Relaxed structures from a DFT study of the reaction CH3* + H* → CH4(g) (recombinative desorption) at two neighbouring rebonded atoms at a step's foot (Si-CH3 and Ge-H) on otherwise Cl-covered Si(001)-2×1 with rebonded SB steps

They can include metastable forms and reference structures, such as a clean host or a free molecule. Learned potentials proposed many of the starting structures, and made any amorphous part.

A slab (CCl26GeH68Si203), relaxed in r2SCAN+rVV10 with the first 128 atoms held:
299
Lattice="15.3748 0 0 0 30.7495 0 0 0 25" pbc="T T F"
H 1.922 0.789 6
H 5.766 0.789 6
H 9.609 0.789 6
H 13.453 0.789 6
H 1.922 3.055 6
H 5.766 3.055 6
H 9.609 3.055 6
H 13.453 3.055 6
H 1.922 4.633 6
H 5.766 4.633 6
H 9.609 4.633 6
H 13.453 4.633 6
H 1.922 6.899 6
H 5.766 6.899 6
H 9.609 6.899 6
H 13.453 6.899 6
H 1.922 8.476 6
H 5.766 8.476 6
H 9.609 8.476 6
H 13.453 8.476 6
H 1.922 10.742 6
H 5.766 10.742 6
H 9.609 10.742 6
H 13.453 10.742 6
H 1.922 12.32 6
H 5.766 12.32 6
H 9.609 12.32 6
H 13.453 12.32 6
H 1.922 14.586 6
H 5.766 14.586 6
H 9.609 14.586 6
H 13.453 14.586 6
H 1.922 16.164 6
H 5.766 16.164 6
H 9.609 16.164 6
H 13.453 16.164 6
H 1.922 18.43 6
H 5.766 18.43 6
H 9.609 18.43 6
H 13.453 18.43 6
H 1.922 20.007 6
H 5.766 20.007 6
H 9.609 20.007 6
H 13.453 20.007 6
H 1.922 22.273 6
H 5.766 22.273 6
H 9.609 22.273 6
H 13.453 22.273 6
H 1.922 23.851 6
H 5.766 23.851 6
H 9.609 23.851 6
H 13.453 23.851 6
H 1.922 26.117 6
H 5.766 26.117 6
H 9.609 26.117 6
H 13.453 26.117 6
H 1.922 27.695 6
H 5.766 27.695 6
H 9.609 27.695 6
H 13.453 27.695 6
H 1.922 29.961 6
H 5.766 29.961 6
H 9.609 29.961 6
H 13.453 29.961 6
Si 1.922 1.922 6.968
Si 5.766 1.922 6.968
Si 9.609 1.922 6.968
Si 13.453 1.922 6.968
Si 1.922 5.766 6.968
Si 5.766 5.766 6.968
Si 9.609 5.766 6.968
Si 13.453 5.766 6.968
Si 1.922 9.609 6.968
Si 5.766 9.609 6.968
Si 9.609 9.609 6.968
Si 13.453 9.609 6.968
Si 1.922 13.453 6.968
Si 5.766 13.453 6.968
Si 9.609 13.453 6.968
Si 13.453 13.453 6.968
Si 1.922 17.297 6.968
Si 5.766 17.297 6.968
Si 9.609 17.297 6.968
Si 13.453 17.297 6.968
Si 1.922 21.14 6.968
Si 5.766 21.14 6.968
Si 9.609 21.14 6.968
Si 13.453 21.14 6.968
Si 1.922 24.984 6.968
Si 5.766 24.984 6.968
Si 9.609 24.984 6.968
Si 13.453 24.984 6.968
Si 1.922 28.828 6.968
Si 5.766 28.828 6.968
Si 9.609 28.828 6.968
Si 13.453 28.828 6.968
Si 0 1.922 8.327
Si 3.844 1.922 8.327
Si 7.687 1.922 8.327
Si 11.531 1.922 8.327
Si 0 5.766 8.327
Si 3.844 5.766 8.327
Si 7.687 5.766 8.327
Si 11.531 5.766 8.327
Si 0 9.609 8.327
Si 3.844 9.609 8.327
Si 7.687 9.609 8.327
Si 11.531 9.609 8.327
Si 0 13.453 8.327
Si 3.844 13.453 8.327
Si 7.687 13.453 8.327
Si 11.531 13.453 8.327
Si 0 17.297 8.327
Si 3.844 17.297 8.327
Si 7.687 17.297 8.327
Si 11.531 17.297 8.327
Si 0 21.14 8.327
Si 3.844 21.14 8.327
Si 7.687 21.14 8.327
Si 11.531 21.14 8.327
Si 0 24.984 8.327
Si 3.844 24.984 8.327
Si 7.687 24.984 8.327
Si 11.531 24.984 8.327
Si 0 28.828 8.327
Si 3.844 28.828 8.327
Si 7.687 28.828 8.327
Si 11.531 28.828 8.327
Si 0 3.843 9.632
Si 3.843 3.843 9.632
Si 7.687 3.843 9.632
Si 11.531 3.843 9.632
Si 3.859 11.529 9.617
Si 7.677 11.527 9.627
Si 11.545 11.527 9.626
Si 15.355 11.53 9.618
Si 3.86 26.909 9.619
Si 7.671 26.909 9.619
Si 11.547 26.909 9.619
Si 15.359 26.909 9.619
Si 3.868 15.381 9.669
Si 7.662 15.381 9.669
Si 11.557 15.381 9.669
Si 15.352 15.381 9.668
Si 3.876 19.219 9.708
Si 7.654 19.219 9.707
Si 11.565 19.219 9.707
Si 15.343 19.219 9.708
Si 3.868 23.056 9.669
Si 7.663 23.056 9.669
Si 11.556 23.056 9.669
Si 15.351 23.056 9.669
Si 0 7.717 9.785
Si 3.845 7.718 9.788
Si 7.683 7.718 9.786
Si 11.532 7.719 9.79
Si 3.845 30.717 9.789
Si 7.685 30.717 9.789
Si 11.533 30.717 9.789
Si 15.373 30.717 9.789
Si 1.919 11.515 10.88
Si 9.613 11.513 10.91
Si 1.922 26.921 10.885
Si 9.609 26.922 10.884
Si 1.922 3.842 10.953
Si 5.765 3.842 10.953
Si 9.608 3.841 10.952
Si 13.453 3.841 10.953
Si 5.766 11.584 10.958
Si 13.45 11.584 10.961
Si 1.923 15.387 10.955
Si 9.609 15.393 10.953
Si 1.922 19.217 11.003
Si 9.61 19.223 10.998
Si 1.922 23.047 10.954
Si 9.609 23.05 10.952
Si 5.765 26.85 10.957
Si 13.453 26.85 10.957
Si 5.764 15.427 11.072
Si 13.455 15.429 11.07
Si 5.765 23.008 11.07
Si 13.453 23.008 11.071
Si 1.922 7.764 11.221
Si 5.765 7.782 11.232
Si 9.604 7.763 11.222
Si 13.458 7.78 11.228
Si 5.765 19.22 11.166
Si 13.454 19.219 11.167
Si 1.922 30.669 11.224
Si 5.765 30.651 11.234
Si 9.609 30.669 11.224
Si 13.453 30.652 11.234
Si 1.924 13.414 12.186
Si 9.614 13.428 12.195
Si 1.922 25.018 12.186
Si 9.609 25.02 12.186
Si 5.762 13.472 12.344
Si 13.459 13.476 12.343
Si 1.923 17.274 12.309
Si 9.611 17.283 12.303
Si 1.922 21.16 12.309
Si 9.609 21.164 12.307
Si 5.765 24.962 12.341
Si 13.453 24.962 12.341
Si 1.922 1.989 12.424
Si 5.765 1.983 12.422
Si 9.609 1.989 12.424
Si 13.453 1.984 12.423
Si 1.921 5.695 12.424
Si 5.764 5.7 12.421
Si 9.607 5.693 12.421
Si 13.454 5.7 12.419
Si 1.922 9.843 12.515
Si 9.59 9.822 12.541
Si 5.761 9.866 12.547
Si 13.469 9.859 12.536
Si 5.764 17.276 12.544
Si 13.455 17.276 12.546
Si 5.765 21.163 12.546
Si 13.453 21.163 12.547
Si 1.922 28.59 12.524
Si 5.765 28.563 12.547
Si 9.609 28.591 12.523
Si 13.453 28.563 12.547
Si -0.001 2.629 13.632
Si 3.845 2.628 13.631
Si 7.685 2.627 13.631
Si 11.532 2.63 13.632
Si 3.844 5.054 13.631
Si 7.684 5.052 13.629
Si 11.532 5.057 13.626
Si 15.373 5.055 13.631
Si 0.056 13.126 13.583
Si 3.791 13.122 13.587
Si 7.739 13.144 13.583
Si 11.486 13.178 13.587
Si 0.052 25.305 13.583
Si 3.792 25.305 13.583
Si 7.739 25.307 13.582
Si 11.479 25.308 13.582
Si 0.022 10.62 13.724
Si 3.819 10.614 13.726
Si 7.695 10.645 13.688
Si 0.019 27.808 13.735
Si 3.824 27.808 13.735
Si 7.706 27.809 13.735
Si 11.512 27.81 13.735
Ge 11.518 10.614 13.798
Si 0.105 17.178 13.802
Si 3.741 17.178 13.802
Si 7.792 17.191 13.791
Si 11.427 17.199 13.798
Si 0.105 21.256 13.801
Si 3.739 21.256 13.801
Si 7.791 21.261 13.798
Si 11.427 21.264 13.799
Si 0.704 15.061 14.904
Si 3.145 15.061 14.904
Si 8.391 15.09 14.905
Si 10.831 15.097 14.905
Si 0.702 23.37 14.904
Si 3.142 23.371 14.904
Si 8.389 23.374 14.903
Si 10.829 23.376 14.904
Si 0.706 19.217 14.978
Si 3.138 19.217 14.978
Si 8.392 19.226 14.975
Si 10.824 19.231 14.976
Cl 0 1.914 15.565
Cl 3.845 1.913 15.565
Cl 7.687 1.913 15.565
Cl 11.531 1.92 15.567
Cl -0.001 5.77 15.564
Cl 3.842 5.765 15.566
Cl 7.682 5.761 15.568
Cl 11.531 5.777 15.56
Cl 3.788 9.877 15.657
Cl 15.356 9.929 15.672
Cl 0.018 28.499 15.68
Cl 3.826 28.499 15.68
Cl 7.705 28.5 15.68
Cl 11.513 28.502 15.679
H 6.007 12.364 16.271
Cl 0.048 15.086 16.86
Cl 3.809 15.082 16.858
Cl 11.489 15.118 16.861
Cl 7.745 15.19 16.862
Cl 0.035 19.217 16.928
Cl 3.809 19.217 16.928
Cl 7.718 19.227 16.924
Cl 11.495 19.226 16.926
Cl 0.043 23.346 16.858
Cl 3.801 23.346 16.858
Cl 7.729 23.348 16.857
Cl 11.488 23.35 16.858
H 7.581 12.046 17.04
H 6.272 10.841 17.149
C 6.505 11.903 17.125
H 6.15 12.381 18.035
